Relaxed crystal structures

RbK2Br3 (I4/mmm), relaxed in r2SCAN+rVV10:
{"group": "I4/mmm", "cell": {"a": 4.708, "c": 19.927}, "sites": [["Rb", "2a", 0, 0, 0], ["K", "4e", 0, 0, 0.3331], ["Br", "2b", 0, 0, 0.5], ["Br", "4e", 0, 0, 0.1698]]}

CsAg2Br3 (Cmcm), relaxed in r2SCAN+rVV10:
{"group": "Cmcm", "cell": {"a": 10.438, "b": 12.962, "c": 5.809}, "sites": [["Cs", "4c", 0, 0.6986, 0.25], ["Ag", "8e", 0.1781, 0, 0], ["Br", "4c", 0, 0.1171, 0.25], ["Br", "8g", 0.2986, 0.8594, 0.25]]}

Hg2IBr3 (Pmc21), relaxed in r2SCAN+rVV10:
{"group": "Pmc2_1", "cell": {"a": 4.471, "b": 6.989, "c": 12.908}, "sites": [["Hg", "2a", 0, 0.3434, 0], ["Hg", "2b", 0.5, 0.8393, -0.005], ["I", "2a", 0, 0.0641, 0.1383], ["Br", "2a", 0, 0.3926, 0.3691], ["Br", "2b", 0.5, 0.5699, 0.1236], ["Br", "2b", 0.5, 0.8884, 0.3689]]}

Hg2IBr3 (R-3), relaxed in r2SCAN+rVV10:
{"group": "R-3", "cell": {"a": 10.291, "c": 13.995}, "sites": [["Hg", "3a", 0, 0, 0], ["Hg", "9e", 0.5, 0, 0], ["I", "6c", 0, 0, 0.1872], ["Br", "18f", 0.4188, 0.4692, 0.2664]]}

HgBr2 (Pa-3), relaxed in r2SCAN+rVV10:
{"group": "Pa-3", "cell": {"a": 7.367}, "sites": [["Hg", "4a", 0, 0, 0], ["Br", "8c", 0.191, 0.191, 0.191]]}

TaI2Br3 (C2/m), relaxed in r2SCAN+rVV10:
{"group": "C2/m", "cell": {"a": 6.484, "b": 20.178, "c": 6.31, "beta": 86.71}, "sites": [["Ta", "4g", 0, 0.1024, 0], ["Br", "4i", 0.167, 0, 0.2082], ["I", "8j", 0.1935, 0.1873, 0.2384], ["Br", "8j", 0.7019, 0.0906, 0.2593]]}

Hg2IBr3 (P21), relaxed in r2SCAN+rVV10:
{"group": "P2_1", "cell": {"a": 4.173, "b": 12.847, "c": 7.52, "beta": 94.69}, "sites": [["Hg", "2a", 0.5025, -0.0094, 0.1779], ["Hg", "2a", 0.0167, -0.001, 0.6702], ["I", "2a", 0.096, 0.1336, 0.0408], ["Br", "2a", 0.613, 0.1256, 0.5346], ["Br", "2a", 0.5819, 0.3694, 0.2018], ["Br", "2a", 0.0999, 0.3615, 0.6872]]}

Tl2InBr3 (Cmcm), relaxed in r2SCAN+rVV10:
{"group": "Cmcm", "cell": {"a": 13.227, "b": 12.275, "c": 4.772}, "sites": [["In", "4c", 0, 0.3951, 0.25], ["Tl", "8g", 0.3327, 0.3924, 0.25], ["Br", "4c", 0, 0.149, 0.25], ["Br", "8g", 0.3334, 0.1418, 0.25]]}

Hg2Br3Cl (Pmc21), relaxed in r2SCAN+rVV10:
{"group": "Pmc2_1", "cell": {"a": 4.413, "b": 6.771, "c": 12.299}, "sites": [["Hg", "2a", 0, 0.3354, 0], ["Hg", "2b", 0.5, 0.8385, 0.0044], ["Cl", "2a", 0, 0.0654, 0.1243], ["Br", "2a", 0, 0.3839, 0.3691], ["Br", "2b", 0.5, 0.5594, 0.1362], ["Br", "2b", 0.5, 0.8883, 0.3686]]}
